Relaxed structures from a DFT study of these cases:
- methoxo(methyl)bis(methylcyclopentadienyl)hafnium adsorbed on a full inhibitor layer of butanal (bound by butanal → C4H7O* + ½ H2; 3.8 per nm²) on bare Ru(0001)
- the reaction [C4H7O]* + Hf(MeCp)2Me(OMe) → Me* + [C4H7O]Hf(MeCp)2(OMe)* (Hf(MeCp)2Me(OMe) = methoxo(methyl)bis(methylcyclopentadienyl)hafnium) at a full inhibitor layer of butanal (bound by butanal → C4H7O* + ½ H2; 3.8 per nm²) on bare Ru(0001)
- the reaction Hf(MeCp)2Me(OMe) → Hf(MeCp)2(OMe)* + Me* (Hf(MeCp)2Me(OMe) = methoxo(methyl)bis(methylcyclopentadienyl)hafnium) at a full inhibitor layer of butanal (bound by butanal → C4H7O* + ½ H2; 3.8 per nm²) on bare Ru(0001)
- the reaction Hf(MeCp)2Me(OMe) → C14H19HfO* + H* (by C-H scission; Hf(MeCp)2Me(OMe) = methoxo(methyl)bis(methylcyclopentadienyl)hafnium) at a full inhibitor layer of butanal (bound by butanal → C4H7O* + ½ H2; 3.8 per nm²) on bare Ru(0001)
- methoxo(methyl)bis(methylcyclopentadienyl)hafnium adsorbed on a full inhibitor layer of butanal (bound by butanal → C4H7O* + ½ H2; 3.8 per nm²), less one molecule per cell, on bare Ru(0001)
- the reaction [C4H7O]* + Hf(MeCp)2Me(OMe) → Me* + [C4H7O]Hf(MeCp)2(OMe)* (Hf(MeCp)2Me(OMe) = methoxo(methyl)bis(methylcyclopentadienyl)hafnium) at a full inhibitor layer of butanal (bound by butanal → C4H7O* + ½ H2; 3.8 per nm²), less one molecule per cell, on bare Ru(0001)
- the reaction Hf(MeCp)2Me(OMe) → C14H19HfO* + H* (by C-H scission; Hf(MeCp)2Me(OMe) = methoxo(methyl)bis(methylcyclopentadienyl)hafnium) at a full inhibitor layer of butanal (bound by butanal → C4H7O* + ½ H2; 3.8 per nm²), less one molecule per cell, on bare Ru(0001)

They can include metastable forms and reference structures, such as a clean host or a free molecule. Learned potentials proposed many of the starting structures, and made any amorphous part.

A slab (C34H55HfO6Ru100), relaxed in r2SCAN+rVV10 with the first 50 atoms held:
196
Lattice="13.485 0 0 -6.7425 11.6784 0 0 0 27.5" pbc="T T F"
Ru 0 1.557 6
Ru 2.697 1.557 6
Ru 5.394 1.557 6
Ru 8.091 1.557 6
Ru 10.788 1.557 6
Ru -1.349 3.893 6
Ru 1.348 3.893 6
Ru 4.045 3.893 6
Ru 6.742 3.893 6
Ru 9.439 3.893 6
Ru -2.697 6.229 6
Ru 0 6.229 6
Ru 2.697 6.229 6
Ru 5.394 6.229 6
Ru 8.091 6.229 6
Ru -4.046 8.564 6
Ru -1.349 8.564 6
Ru 1.348 8.564 6
Ru 4.045 8.564 6
Ru 6.742 8.564 6
Ru -5.394 10.9 6
Ru -2.697 10.9 6
Ru 0 10.9 6
Ru 2.697 10.9 6
Ru 5.394 10.9 6
Ru 1.348 0.779 8.126
Ru 4.045 0.779 8.126
Ru 6.742 0.779 8.126
Ru 9.439 0.779 8.126
Ru 12.136 0.779 8.126
Ru 0 3.114 8.126
Ru 2.697 3.114 8.126
Ru 5.394 3.114 8.126
Ru 8.091 3.114 8.126
Ru 10.788 3.114 8.126
Ru -1.349 5.45 8.126
Ru 1.348 5.45 8.126
Ru 4.045 5.45 8.126
Ru 6.742 5.45 8.126
Ru 9.439 5.45 8.126
Ru -2.697 7.786 8.126
Ru 0 7.786 8.126
Ru 2.697 7.786 8.126
Ru 5.394 7.786 8.126
Ru 8.091 7.786 8.126
Ru -4.046 10.121 8.126
Ru -1.349 10.121 8.126
Ru 1.348 10.121 8.126
Ru 4.045 10.121 8.126
Ru 6.742 10.121 8.126
Ru -0.001 1.539 10.248
Ru 2.687 1.558 10.239
Ru 5.391 1.561 10.242
Ru 10.787 1.552 10.231
Ru 1.345 3.886 10.245
Ru 4.043 3.887 10.247
Ru -0.004 6.226 10.237
Ru -1.355 8.558 10.228
Ru 4.042 8.566 10.233
Ru 6.749 8.554 10.249
Ru -2.698 10.888 10.224
Ru -0.018 10.907 10.239
Ru 2.706 10.899 10.239
Ru 8.092 1.569 10.255
Ru -1.352 3.885 10.252
Ru 6.742 3.892 10.301
Ru 9.426 3.885 10.265
Ru -2.712 6.234 10.274
Ru 2.688 6.239 10.264
Ru 5.398 6.217 10.271
Ru 8.081 6.228 10.26
Ru -4.053 8.55 10.264
Ru 1.354 8.553 10.262
Ru -5.399 10.897 10.261
Ru 5.373 10.897 10.251
Ru 12.142 0.742 12.285
Ru 1.345 0.753 12.306
Ru 6.745 0.771 12.283
Ru 2.751 3.142 12.289
Ru 5.312 3.117 12.327
Ru 8.13 3.125 12.339
Ru 10.798 3.121 12.286
Ru -1.306 5.437 12.289
Ru 1.284 5.446 12.306
Ru 4.022 5.442 12.27
Ru 9.439 5.454 12.29
Ru -0.012 7.785 12.293
Ru 5.414 7.775 12.31
Ru 8.078 7.799 12.301
Ru -4.088 10.095 12.28
Ru -1.345 10.119 12.283
Ru 1.343 10.122 12.261
Ru 4.078 10.118 12.322
Ru 6.764 10.125 12.279
Ru 3.97 0.746 12.37
Ru 9.374 0.792 12.397
Ru -0.061 3.052 12.366
Ru 6.747 5.465 12.369
Ru -2.715 7.759 12.393
Ru 2.691 7.762 12.382
O 3.959 2.957 14.115
O 0.003 5.207 14.086
C 4.061 8.432 14.144
C 8.103 0.507 14.196
H 7.012 0.863 14.189
H 5.044 7.819 14.201
C -1.441 8.501 14.188
C 2.87 0.768 14.322
H 1.916 1.351 14.265
H -0.464 7.908 14.284
O 4.21 9.731 14.33
O -1.329 9.815 14.287
H 1.161 10.021 14.329
C 4.017 1.62 14.362
O 8.542 2.876 14.35
C -0.997 2.996 14.384
H -1.986 3.498 14.434
C 0.122 3.882 14.366
C 8.961 1.622 14.476
H 2.981 5.504 14.546
H 5.733 5.691 14.624
H 7.527 6.057 14.588
C 2.893 7.697 14.554
C -2.631 7.814 14.587
H 11.945 0.927 14.731
H 1.028 3.609 14.913
H 6.942 4.367 14.92
H -3.394 8.519 14.917
H -4.66 10.537 14.925
C 1.517 10.888 14.944
H 4.861 1.3 14.974
C 6.725 5.431 15.01
H -1.896 5.833 14.982
H 2.139 8.335 15.01
H 0.111 1.325 15.125
H 9.815 1.454 15.14
H 2.577 10.699 15.113
C -0.908 1.713 15.182
H 6.825 8.39 15.16
C 3.031 6.357 15.251
H -2.96 10.787 15.303
C -3.934 11.281 15.285
C -2.531 6.582 15.453
H -3.522 6.136 15.577
H 4.017 6.296 15.719
H 6.538 2.49 15.849
H 0.962 6.235 15.852
H -0.318 11.049 16.102
C 6.845 8.271 16.236
H 4.339 4.161 16.303
C 1.949 6.178 16.31
C 0.737 10.816 16.252
H 9.45 3.698 16.45
C 12.186 1.891 16.648
H -4.466 8.088 16.649
C 2.42 0.055 16.693
H 1.435 0.529 16.707
H 11.153 2.229 16.746
H -0.937 7.378 16.689
H 0.796 9.81 16.675
H 2.034 5.212 16.813
C -1.933 6.946 16.817
H 4.693 8.328 16.812
C 6.519 2.339 16.93
C 8.009 8.139 17.022
H 1.159 11.514 16.978
H 3.143 0.778 17.081
H 5.894 1.467 17.141
H -0.659 2.636 17.128
H 2.023 6.964 17.068
C 5.729 8.236 17.105
H 12.287 0.948 17.191
H 7.534 2.099 17.244
C 4.879 4.315 17.227
Hf 6.83 5.934 17.255
H -2.541 7.683 17.346
C 9.45 4.157 17.446
O 8.656 5.306 17.44
H -4.36 10.88 17.375
H -1.835 6.07 17.46
C 5.987 3.532 17.644
H 10.481 4.407 17.717
H 9.087 3.416 18.17
C 4.626 5.293 18.215
H 3.849 6.04 18.192
C 7.633 8.026 18.384
C 6.217 8.09 18.424
C 6.417 4.039 18.888
C 5.593 5.133 19.24
H -4.085 7.247 19.31
H 5.615 8.045 19.32
H 7.257 3.671 19.46
C 8.56 7.9 19.549
H -4.521 8.877 19.83
H 5.669 5.717 20.145
H 8.048 7.493 20.423

A slab (C20H35O5Ru100), relaxed in r2SCAN+rVV10 with the first 50 atoms held:
160
Lattice="13.485 0 0 -6.7425 11.6784 0 0 0 25" pbc="T T F"
Ru 0 1.557 6
Ru 2.697 1.557 6
Ru 5.394 1.557 6
Ru 8.091 1.557 6
Ru 10.788 1.557 6
Ru -1.349 3.893 6
Ru 1.348 3.893 6
Ru 4.045 3.893 6
Ru 6.742 3.893 6
Ru 9.439 3.893 6
Ru -2.697 6.229 6
Ru 0 6.229 6
Ru 2.697 6.229 6
Ru 5.394 6.229 6
Ru 8.091 6.229 6
Ru -4.046 8.564 6
Ru -1.349 8.564 6
Ru 1.348 8.564 6
Ru 4.045 8.564 6
Ru 6.742 8.564 6
Ru -5.394 10.9 6
Ru -2.697 10.9 6
Ru 0 10.9 6
Ru 2.697 10.9 6
Ru 5.394 10.9 6
Ru 1.348 0.779 8.126
Ru 4.045 0.779 8.126
Ru 6.742 0.779 8.126
Ru 9.439 0.779 8.126
Ru 12.136 0.779 8.126
Ru 0 3.114 8.126
Ru 2.697 3.114 8.126
Ru 5.394 3.114 8.126
Ru 8.091 3.114 8.126
Ru 10.788 3.114 8.126
Ru -1.349 5.45 8.126
Ru 1.348 5.45 8.126
Ru 4.045 5.45 8.126
Ru 6.742 5.45 8.126
Ru 9.439 5.45 8.126
Ru -2.697 7.786 8.126
Ru 0 7.786 8.126
Ru 2.697 7.786 8.126
Ru 5.394 7.786 8.126
Ru 8.091 7.786 8.126
Ru -4.046 10.121 8.126
Ru -1.349 10.121 8.126
Ru 1.348 10.121 8.126
Ru 4.045 10.121 8.126
Ru 6.742 10.121 8.126
Ru -0.002 1.539 10.248
Ru 2.688 1.558 10.24
Ru 5.391 1.559 10.24
Ru 10.786 1.554 10.234
Ru 1.348 3.885 10.244
Ru 4.043 3.886 10.25
Ru -0.003 6.226 10.235
Ru 8.079 6.227 10.249
Ru -1.354 8.564 10.23
Ru 4.04 8.568 10.234
Ru 6.752 8.56 10.25
Ru -2.694 10.885 10.229
Ru -0.018 10.902 10.247
Ru 2.705 10.901 10.247
Ru 8.091 1.568 10.252
Ru -1.352 3.885 10.251
Ru 6.739 3.888 10.281
Ru 9.427 3.883 10.268
Ru -2.709 6.232 10.268
Ru 2.688 6.242 10.263
Ru 5.399 6.221 10.262
Ru -4.05 8.553 10.259
Ru 1.355 8.558 10.263
Ru -5.398 10.9 10.263
Ru 5.374 10.894 10.256
Ru 12.144 0.74 12.287
Ru 1.346 0.758 12.311
Ru 6.745 0.771 12.285
Ru 2.753 3.13 12.284
Ru 5.32 3.129 12.331
Ru 8.117 3.14 12.349
Ru 10.802 3.118 12.289
Ru -1.298 5.444 12.28
Ru 4.035 5.448 12.284
Ru 1.278 5.451 12.306
Ru 6.752 5.469 12.3
Ru 9.411 5.46 12.287
Ru -0.007 7.781 12.284
Ru 5.443 7.77 12.327
Ru 8.076 7.779 12.301
Ru -4.087 10.096 12.28
Ru -1.349 10.101 12.309
Ru 1.344 10.115 12.273
Ru 4.064 10.118 12.334
Ru 6.766 10.127 12.279
Ru 3.976 0.743 12.368
Ru 9.373 0.794 12.397
Ru -0.062 3.06 12.37
Ru -2.715 7.757 12.378
Ru 2.711 7.755 12.375
O 3.928 2.951 14.105
O 0.002 5.251 14.098
C 4.158 8.424 14.143
C 8.092 0.533 14.189
H 6.997 0.895 14.167
H 3.345 5.333 14.194
H 5.236 7.937 14.18
C 2.861 0.761 14.312
H 1.9 1.339 14.26
C -1.551 8.405 14.268
O -1.391 9.72 14.307
C 4 1.624 14.371
O 8.504 2.909 14.352
C -1.037 3.05 14.361
H -2.017 3.574 14.39
C 0.095 3.921 14.363
H -0.613 7.785 14.381
O 4.146 9.717 14.351
C 8.919 1.665 14.495
C 3.121 7.514 14.535
H 1.156 10.049 14.457
C -2.79 7.771 14.58
H 11.868 1.004 14.776
H 0.985 3.627 14.926
H -3.562 8.478 14.881
H -4.643 10.507 14.867
H 4.842 1.326 14.997
H -2.017 5.824 15.019
H 9.71 5.923 15.05
C 3.527 6.122 14.98
C 1.47 10.959 15.023
H 2.304 7.963 15.099
H 0.023 1.404 15.22
H 9.765 1.503 15.17
C -0.994 1.802 15.215
H 4.599 6.082 15.202
C -2.852 6.458 15.319
H -2.962 10.785 15.3
H 2.519 10.789 15.267
C -3.943 11.261 15.258
H 1.653 5.678 15.961
H -0.443 11.17 16.027
C 2.721 5.635 16.18
C 0.609 11.037 16.281
H 2.992 4.609 16.433
H 1.354 0.446 16.648
C 12.036 2.083 16.648
C 2.354 0.007 16.658
H 11.036 2.523 16.667
C -2.809 6.679 16.833
H 7.675 0.2 16.9
H 0.696 10.122 16.871
H 2.919 6.271 17.046
H 3.041 0.75 17.072
H -0.771 2.792 17.128
H -1.878 7.172 17.12
H 12.018 1.167 17.242
H -3.637 7.309 17.163
H -4.41 10.828 17.334
H -2.875 5.729 17.368

A slab (C34H55HfO6Ru100), relaxed in r2SCAN+rVV10 with the first 50 atoms held:
196
Lattice="13.485 0 0 -6.7425 11.6784 0 0 0 27.5" pbc="T T F"
Ru 0 1.557 6
Ru 2.697 1.557 6
Ru 5.394 1.557 6
Ru 8.091 1.557 6
Ru 10.788 1.557 6
Ru -1.349 3.893 6
Ru 1.348 3.893 6
Ru 4.045 3.893 6
Ru 6.742 3.893 6
Ru 9.439 3.893 6
Ru -2.697 6.229 6
Ru 0 6.229 6
Ru 2.697 6.229 6
Ru 5.394 6.229 6
Ru 8.091 6.229 6
Ru -4.046 8.564 6
Ru -1.349 8.564 6
Ru 1.348 8.564 6
Ru 4.045 8.564 6
Ru 6.742 8.564 6
Ru -5.394 10.9 6
Ru -2.697 10.9 6
Ru 0 10.9 6
Ru 2.697 10.9 6
Ru 5.394 10.9 6
Ru 1.348 0.779 8.126
Ru 4.045 0.779 8.126
Ru 6.742 0.779 8.126
Ru 9.439 0.779 8.126
Ru 12.136 0.779 8.126
Ru 0 3.114 8.126
Ru 2.697 3.114 8.126
Ru 5.394 3.114 8.126
Ru 8.091 3.114 8.126
Ru 10.788 3.114 8.126
Ru -1.349 5.45 8.126
Ru 1.348 5.45 8.126
Ru 4.045 5.45 8.126
Ru 6.742 5.45 8.126
Ru 9.439 5.45 8.126
Ru -2.697 7.786 8.126
Ru 0 7.786 8.126
Ru 2.697 7.786 8.126
Ru 5.394 7.786 8.126
Ru 8.091 7.786 8.126
Ru -4.046 10.121 8.126
Ru -1.349 10.121 8.126
Ru 1.348 10.121 8.126
Ru 4.045 10.121 8.126
Ru 6.742 10.121 8.126
Ru 2.694 1.557 10.243
Ru 5.402 1.557 10.243
Ru 8.088 1.569 10.239
Ru 10.802 1.559 10.228
Ru 4.049 3.886 10.236
Ru 9.437 3.875 10.237
Ru 0.003 6.227 10.246
Ru 2.677 6.23 10.24
Ru 5.412 6.236 10.243
Ru 8.077 6.232 10.223
Ru -1.36 8.559 10.239
Ru 1.339 8.567 10.244
Ru -2.697 10.889 10.241
Ru -0.018 10.913 10.25
Ru 2.709 10.894 10.239
Ru -0.002 1.556 10.278
Ru -1.348 3.882 10.274
Ru 1.342 3.89 10.254
Ru 6.733 3.895 10.265
Ru -2.715 6.243 10.256
Ru -4.063 8.545 10.282
Ru 6.749 8.541 10.251
Ru 4.047 8.569 10.251
Ru -5.393 10.898 10.264
Ru 5.379 10.9 10.269
Ru 1.356 0.755 12.303
Ru 6.775 0.798 12.295
Ru 9.397 0.754 12.343
Ru 12.153 0.768 12.296
Ru 2.765 3.136 12.277
Ru 5.344 3.139 12.309
Ru 10.717 3.14 12.318
Ru 8.126 3.168 12.305
Ru -1.37 5.449 12.266
Ru 1.302 5.428 12.319
Ru 4.053 5.463 12.257
Ru 6.741 5.477 12.299
Ru 9.401 5.458 12.268
Ru 0.017 7.788 12.301
Ru 2.686 7.785 12.288
Ru -4.055 10.126 12.28
Ru -1.332 10.138 12.304
Ru 1.35 10.135 12.259
Ru 4.078 10.138 12.325
Ru 6.753 10.132 12.281
Ru 3.988 0.745 12.385
Ru -0.03 3.075 12.393
Ru -2.658 7.766 12.447
Ru 5.333 7.779 12.408
Ru 8.021 7.796 12.495
H 9.405 6.98 13.334
O 9.355 2.895 14.11
O 4.071 3.035 14.063
H 2.849 7.945 14.124
C 3.95 7.548 14.153
H -0.126 8.098 14.158
C -1.204 8.575 14.168
C 8.314 0.678 14.255
H 7.319 1.21 14.252
H 2.078 1.396 14.325
C 4.176 1.706 14.326
O 1.001 5.111 14.316
O -1.239 9.869 14.344
O 4.469 9.9 14.342
C 3.038 0.853 14.4
C 9.425 1.572 14.369
H 3.792 5.358 14.381
H -1.069 5.875 14.369
C 0.815 3.805 14.455
C 4.785 8.638 14.544
H 1.165 10.23 14.521
C -0.447 3.171 14.573
C -2.207 7.674 14.615
C 7.926 8.446 14.556
H 7.174 9.257 14.598
H -1.309 3.824 14.685
H -4.588 8.93 14.718
H 12.266 1.152 14.752
H 1.702 3.245 14.774
H 5.057 1.424 14.905
H 10.26 1.259 14.995
H 6.36 4.28 15.024
C 4.016 6.279 14.968
C -1.749 6.335 15.111
C 1.586 11.091 15.082
H -2.599 5.663 15.23
H -3.009 8.13 15.189
C -0.6 1.867 15.322
H 5.04 6.157 15.327
H 5.563 8.427 15.281
H 2.623 10.821 15.297
H 0.367 1.367 15.43
H 9.008 4.82 15.352
H -4.603 10.882 15.408
H -2.842 10.868 15.448
O 7.685 7.494 15.538
C -3.72 11.515 15.514
H 2.006 6.457 15.709
H 6.485 2.776 15.916
C 6.357 3.858 16.033
C 3.008 6.329 16.112
H -0.274 11.464 16.133
H -0.012 7.01 16.212
H 6.975 10.319 16.296
C 8.735 4.78 16.396
C -0.925 6.442 16.393
C 0.772 11.25 16.363
H 5.373 4.021 16.475
H 11.31 2.649 16.597
C 12.249 2.096 16.693
H 3.014 5.404 16.692
H -0.634 5.455 16.762
H 3.244 7.157 16.782
H -3.818 9.357 16.824
C 2.992 0.567 16.863
H 2.144 1.255 16.918
C 7.464 4.397 16.867
H 7.916 0.39 16.966
H 3.9 1.16 16.997
H 0.798 10.336 16.96
H 12.036 1.151 17.197
H -1.486 6.962 17.173
H -0.572 2.684 17.332
Hf 7.844 6.888 17.426
C 6.878 10.319 17.383
C 9.55 5.105 17.508
H -2.9 5.398 17.481
H 5.142 5.999 17.512
H 5.837 10.094 17.623
C -4.354 9.006 17.692
H -6.403 11.337 17.725
H -3.825 11.548 17.699
H 5.163 7.744 17.785
C 5.676 6.804 18.017
C 7.802 9.353 18.05
C 7.494 4.486 18.285
C 8.78 4.894 18.681
H -2.861 7.671 18.661
C -3.849 8.1 18.651
H 6.664 4.267 18.94
H 5.551 6.633 19.091
C 7.502 8.648 19.238
C 8.621 7.876 19.611
H 9.119 5.042 19.694
H 6.56 8.691 19.761
H 8.69 7.239 20.477

A slab (C34H55HfO6Ru100), relaxed in r2SCAN+rVV10 with the first 50 atoms held:
196
Lattice="13.485 0 0 -6.7425 11.6784 0 0 0 27.5" pbc="T T F"
Ru 0 1.557 6
Ru 2.697 1.557 6
Ru 5.394 1.557 6
Ru 8.091 1.557 6
Ru 10.788 1.557 6
Ru -1.349 3.893 6
Ru 1.348 3.893 6
Ru 4.045 3.893 6
Ru 6.742 3.893 6
Ru 9.439 3.893 6
Ru -2.697 6.229 6
Ru 0 6.229 6
Ru 2.697 6.229 6
Ru 5.394 6.229 6
Ru 8.091 6.229 6
Ru -4.046 8.564 6
Ru -1.349 8.564 6
Ru 1.348 8.564 6
Ru 4.045 8.564 6
Ru 6.742 8.564 6
Ru -5.394 10.9 6
Ru -2.697 10.9 6
Ru 0 10.9 6
Ru 2.697 10.9 6
Ru 5.394 10.9 6
Ru 1.348 0.779 8.126
Ru 4.045 0.779 8.126
Ru 6.742 0.779 8.126
Ru 9.439 0.779 8.126
Ru 12.136 0.779 8.126
Ru 0 3.114 8.126
Ru 2.697 3.114 8.126
Ru 5.394 3.114 8.126
Ru 8.091 3.114 8.126
Ru 10.788 3.114 8.126
Ru -1.349 5.45 8.126
Ru 1.348 5.45 8.126
Ru 4.045 5.45 8.126
Ru 6.742 5.45 8.126
Ru 9.439 5.45 8.126
Ru -2.697 7.786 8.126
Ru 0 7.786 8.126
Ru 2.697 7.786 8.126
Ru 5.394 7.786 8.126
Ru 8.091 7.786 8.126
Ru -4.046 10.121 8.126
Ru -1.349 10.121 8.126
Ru 1.348 10.121 8.126
Ru 4.045 10.121 8.126
Ru 6.742 10.121 8.126
Ru 2.69 1.56 10.249
Ru 5.399 1.557 10.246
Ru 8.087 1.569 10.241
Ru 10.803 1.555 10.225
Ru 1.349 3.885 10.25
Ru 4.046 3.881 10.238
Ru 9.439 3.883 10.245
Ru 0 6.223 10.229
Ru 2.678 6.226 10.232
Ru 5.411 6.238 10.236
Ru 8.079 6.228 10.232
Ru -1.363 8.563 10.236
Ru 1.335 8.568 10.236
Ru 4.042 8.57 10.245
Ru -2.7 10.896 10.242
Ru -0.019 10.917 10.247
Ru 2.708 10.893 10.24
Ru -0.001 1.545 10.266
Ru -1.352 3.881 10.263
Ru 6.728 3.893 10.266
Ru -2.703 6.241 10.268
Ru -4.062 8.546 10.275
Ru 6.754 8.537 10.265
Ru -5.393 10.898 10.266
Ru 5.379 10.896 10.27
Ru 9.394 0.748 12.344
Ru 1.353 0.765 12.307
Ru 6.771 0.798 12.296
Ru 12.15 0.757 12.291
Ru 2.761 3.139 12.289
Ru 5.341 3.144 12.317
Ru 10.712 3.137 12.31
Ru 8.123 3.153 12.3
Ru -1.309 5.437 12.294
Ru 1.27 5.45 12.294
Ru 4.043 5.464 12.254
Ru 6.728 5.453 12.311
Ru 9.427 5.482 12.287
Ru 0.001 7.783 12.292
Ru 2.668 7.778 12.276
Ru -4.06 10.118 12.277
Ru -1.325 10.138 12.294
Ru 1.341 10.133 12.254
Ru 4.067 10.135 12.323
Ru 6.754 10.122 12.287
Ru 3.979 0.751 12.396
Ru -0.063 3.052 12.394
Ru -2.691 7.773 12.405
Ru 5.313 7.783 12.386
Ru 8.045 7.814 12.515
H 8.076 6.197 13.38
O 9.348 2.893 14.096
O 4.09 3.043 14.093
O 0.124 5.252 14.091
C 3.885 7.533 14.13
H 2.778 7.937 14.092
C -1.251 8.51 14.139
H 3.904 5.302 14.249
H -0.242 7.933 14.197
C 8.314 0.682 14.268
H 7.326 1.224 14.262
O -1.167 9.818 14.299
O 4.384 9.878 14.35
C 3.056 0.873 14.425
H 2.109 1.444 14.379
C 9.425 1.576 14.37
C 4.199 1.715 14.358
C 0.308 3.942 14.396
C -0.767 3.038 14.526
C 7.769 8.464 14.549
H -1.759 3.493 14.57
C -2.402 7.799 14.594
C 4.686 8.624 14.575
H 7.063 9.327 14.557
H 1.185 10.234 14.563
H 1.277 3.706 14.844
H -4.742 8.883 14.811
H 12.322 0.947 14.939
H 5.091 1.433 14.921
H -2.083 5.663 14.87
C 3.928 6.228 14.885
H 10.268 1.272 14.991
H -3.11 8.515 15
C 1.577 11.11 15.118
H 6.332 4.405 15.293
H 8.951 4.858 15.277
H 1.808 6.124 15.259
H 5.451 8.417 15.323
H -4.584 10.835 15.318
H -2.822 10.819 15.349
H 0.416 1.49 15.434
C -0.631 1.802 15.384
H 4.887 6.156 15.402
H 2.61 10.859 15.369
C -2.301 6.558 15.454
O 7.387 7.521 15.493
C -3.7 11.46 15.468
C 2.738 6.107 15.83
H -3.288 6.404 15.891
H -0.252 6.723 16.147
H -0.322 11.462 16.099
C 6.968 4.452 16.169
C 8.359 4.685 16.159
H 2.772 5.177 16.401
C 0.721 11.288 16.369
H 2.73 6.941 16.535
H 7.082 10.318 16.547
C -1.259 6.705 16.564
C -1.165 2.065 16.794
H 11.283 2.411 16.76
C 3.022 0.393 16.873
H -3.924 9.007 16.855
H 7.819 0.462 16.955
H 3.927 0.979 17.046
H 2.167 1.063 17.002
H 0.756 10.395 16.997
H 4.493 3.847 17.113
H -1.407 7.631 17.128
H -0.574 2.841 17.287
H -1.307 5.864 17.262
Hf 7.45 6.713 17.295
H 12.356 1.162 17.406
H 4.613 6.278 17.43
C 6.556 4.239 17.508
C 8.818 4.648 17.494
C 6.945 10.198 17.624
H -3.776 11.3 17.643
C -4.46 8.62 17.709
H 9.84 4.768 17.818
H 4.941 7.957 17.849
H 5.882 10.036 17.811
C 5.205 3.778 17.937
C 5.304 6.928 17.958
H -6.265 11.146 18.095
H 5.254 2.728 18.24
C 7.768 9.079 18.174
C 7.699 4.387 18.329
H -3.113 7.005 18.431
C -4.039 7.546 18.527
H 4.812 4.345 18.782
H 5.208 6.674 19.019
C 7.43 8.285 19.297
H 7.717 4.277 19.404
C 8.453 7.341 19.515
H 6.524 8.383 19.872
H 8.48 6.599 20.298

A slab (C20H35O5Ru100), relaxed in r2SCAN+rVV10 with the first 50 atoms held:
160
Lattice="13.485 0 0 -6.7425 11.6784 0 0 0 25" pbc="T T F"
Ru 0 1.557 6
Ru 2.697 1.557 6
Ru 5.394 1.557 6
Ru 8.091 1.557 6
Ru 10.788 1.557 6
Ru -1.349 3.893 6
Ru 1.348 3.893 6
Ru 4.045 3.893 6
Ru 6.742 3.893 6
Ru 9.439 3.893 6
Ru -2.697 6.229 6
Ru 0 6.229 6
Ru 2.697 6.229 6
Ru 5.394 6.229 6
Ru 8.091 6.229 6
Ru -4.046 8.564 6
Ru -1.349 8.564 6
Ru 1.348 8.564 6
Ru 4.045 8.564 6
Ru 6.742 8.564 6
Ru -5.394 10.9 6
Ru -2.697 10.9 6
Ru 0 10.9 6
Ru 2.697 10.9 6
Ru 5.394 10.9 6
Ru 1.348 0.779 8.126
Ru 4.045 0.779 8.126
Ru 6.742 0.779 8.126
Ru 9.439 0.779 8.126
Ru 12.136 0.779 8.126
Ru 0 3.114 8.126
Ru 2.697 3.114 8.126
Ru 5.394 3.114 8.126
Ru 8.091 3.114 8.126
Ru 10.788 3.114 8.126
Ru -1.349 5.45 8.126
Ru 1.348 5.45 8.126
Ru 4.045 5.45 8.126
Ru 6.742 5.45 8.126
Ru 9.439 5.45 8.126
Ru -2.697 7.786 8.126
Ru 0 7.786 8.126
Ru 2.697 7.786 8.126
Ru 5.394 7.786 8.126
Ru 8.091 7.786 8.126
Ru -4.046 10.121 8.126
Ru -1.349 10.121 8.126
Ru 1.348 10.121 8.126
Ru 4.045 10.121 8.126
Ru 6.742 10.121 8.126
Ru 2.687 1.559 10.242
Ru 5.398 1.554 10.249
Ru 8.083 1.567 10.244
Ru 10.795 1.556 10.228
Ru 4.047 3.884 10.249
Ru -0.001 6.222 10.239
Ru 5.408 6.226 10.237
Ru -1.354 8.562 10.232
Ru 4.044 8.566 10.243
Ru 6.745 8.553 10.238
Ru -2.693 10.885 10.232
Ru 2.707 10.888 10.244
Ru -0.002 1.544 10.263
Ru -1.357 3.879 10.274
Ru 1.348 3.886 10.25
Ru 6.729 3.888 10.273
Ru 9.429 3.882 10.26
Ru -2.703 6.231 10.271
Ru 2.689 6.226 10.251
Ru 8.074 6.232 10.251
Ru -4.051 8.556 10.262
Ru 1.342 8.557 10.261
Ru -5.397 10.9 10.269
Ru -0.017 10.908 10.254
Ru 5.371 10.89 10.254
Ru 12.154 0.747 12.285
Ru 1.351 0.762 12.31
Ru 6.764 0.787 12.303
Ru 9.393 0.754 12.342
Ru 2.759 3.136 12.292
Ru 5.33 3.123 12.332
Ru 10.727 3.126 12.318
Ru 8.122 3.157 12.326
Ru -1.296 5.442 12.297
Ru 1.282 5.451 12.311
Ru 4.059 5.458 12.274
Ru 6.771 5.469 12.297
Ru 9.404 5.477 12.281
Ru -0.009 7.775 12.289
Ru 2.692 7.773 12.305
Ru 8.065 7.773 12.304
Ru -4.082 10.097 12.283
Ru -1.342 10.105 12.314
Ru 1.34 10.114 12.277
Ru 4.083 10.124 12.335
Ru 6.757 10.123 12.277
Ru 3.981 0.74 12.37
Ru -0.066 3.059 12.396
Ru -2.721 7.764 12.38
Ru 5.362 7.79 12.398
O 3.98 2.945 14.108
O 0.119 5.289 14.114
C 8.25 0.62 14.223
H 7.237 1.132 14.24
O 9.211 2.875 14.169
C 4.09 7.489 14.172
H 2.993 7.848 14.191
C 2.908 0.763 14.339
H 1.953 1.34 14.286
H 4.136 5.261 14.29
C -1.531 8.406 14.267
O -1.361 9.718 14.318
O 4.49 9.862 14.337
C 4.053 1.615 14.373
C 9.323 1.557 14.393
C 0.27 3.97 14.399
H -0.595 7.779 14.372
H 1.141 10.144 14.43
C -0.832 3.089 14.497
H -1.813 3.576 14.542
C 4.932 8.617 14.475
C -2.77 7.771 14.583
H 12.214 1 14.869
H 1.221 3.706 14.869
C 4.234 6.183 14.924
H -3.539 8.475 14.899
H -4.631 10.532 14.908
H 4.908 1.312 14.98
H 10.158 1.253 15.025
H -1.967 5.833 15.004
H 9.758 5.894 14.989
C 1.548 11.009 15.01
H 5.785 8.471 15.145
H 2.588 10.752 15.222
C -0.73 1.839 15.335
H 5.255 6.109 15.312
C -2.824 6.444 15.297
H -2.923 10.749 15.264
C -3.889 11.257 15.276
H 0.311 1.513 15.377
H 2.183 6.073 15.596
C 3.189 6.033 16.024
H -0.33 11.295 16.054
C 0.718 11.1 16.287
H 3.305 5.079 16.541
H 11.193 2.421 16.73
C -4.243 11.668 16.707
H 1.518 0.464 16.765
C 12.228 2.071 16.75
C -2.83 6.622 16.816
H 3.284 6.841 16.753
H 7.837 0.229 16.921
H 0.763 10.166 16.85
H 3.236 0.696 17.097
H -1.916 7.118 17.148
H -3.677 7.232 17.139
H 12.266 1.154 17.341
H -0.663 2.834 17.259
H -2.898 5.656 17.319
H -4.256 10.796 17.364
